Relaxed point defects in In4Se5S (Imma)

Each is one defect in a periodic cell, named by the atoms that it adds and removes. Nearby atoms may have rearranged, and its site needn't be the most stable one. Unless it was free, the lattice is the bulk crystal's, which may come from another functional.

One interstitial Cu atom (CuIn32S8Se40), relaxed in r2SCAN+rVV10 with the lattice free:
81
Lattice="7.9724 8.0044 0 8.0164 -8.0481 0.0001 -12.0245 12.0722 -16.7028" pbc="T T T"
In -4.015 8.032 -16.686
Se -5.902 10.062 -16.661
Se -2.136 10.06 -16.66
In -4.023 12.09 -16.686
In -0.007 10.049 -15.186
In -8.031 10.073 -15.186
S -4.008 7.738 -14.107
S 3.968 12.016 -14.076
S -4.03 12.384 -14.107
S -4.034 16.111 -14.077
In -5.786 5.917 -13.952
In -2.223 5.92 -13.957
In -5.815 14.202 -13.956
In -2.252 14.206 -13.953
Se 0.008 4.253 -13.887
Se -0.03 7.821 -13.886
Se -0.054 12.28 -13.89
Se -0.012 15.847 -13.891
Cu 3.972 10.039 -12.837
Se -1.822 6.028 -11.27
Se 1.8 6.046 -11.27
Se -1.846 14.07 -11.27
Se 1.78 14.057 -11.27
In -0.043 0.203 -11.198
In -0.04 3.848 -11.189
In 0.018 8.226 -11.188
In 0.02 11.872 -11.197
Se 1.909 2.023 -11.082
Se 2.027 10.049 -11.144
Se 5.922 10.03 -11.144
Se -1.931 10.051 -11.082
In -4.006 6.04 -9.887
In 3.985 6.034 -9.887
Se -0.028 0.102 -8.445
In 1.992 2.013 -8.384
Se -0.024 3.939 -8.436
Se 0 8.135 -8.436
In 5.945 10.027 -8.354
In -2.016 10.062 -8.384
In 2.004 10.052 -8.353
Se 0.005 11.972 -8.444
Se 4 0.082 -8.347
Se 3.993 3.945 -8.348
Se 3.966 8.107 -8.317
Se 3.984 11.972 -8.317
In -0.01 6.037 -6.867
In 7.984 6.016 -6.869
Se 2.025 2.002 -5.695
Se 5.969 2.025 -5.695
Se 5.947 10.022 -5.66
Se 2.006 10.056 -5.659
In 4.014 0.204 -5.575
In 3.98 3.823 -5.576
Se 2.21 -1.998 -5.496
Se 5.836 -1.996 -5.452
Se 2.159 6.022 -5.452
Se 5.785 6.024 -5.496
In 3.955 8.232 -5.538
In 3.998 11.847 -5.538
Se 4.019 -0.211 -2.858
Se 3.975 4.237 -2.859
Se 4.019 -3.776 -2.837
In 6.218 6.006 -2.81
In 9.748 6.026 -2.812
Se 3.976 7.803 -2.837
In 6.247 -2.007 -2.731
In 9.765 -2.016 -2.73
S 8.004 -3.864 -2.563
S 8.007 -0.158 -2.563
S 7.992 4.17 -2.639
S 7.975 7.861 -2.639
In 3.997 2.013 -1.543
In 11.992 1.992 -1.541
In 7.992 4.045 -0.065
In 7.975 7.985 -0.064
Se 6.126 -6.064 0.001
Se 9.905 -6.061 -0.002
Se 6.106 2.039 -0.002
Se 9.884 2.042 0.001
Se 6.07 6.01 -0.042
Se 9.896 6.02 -0.042
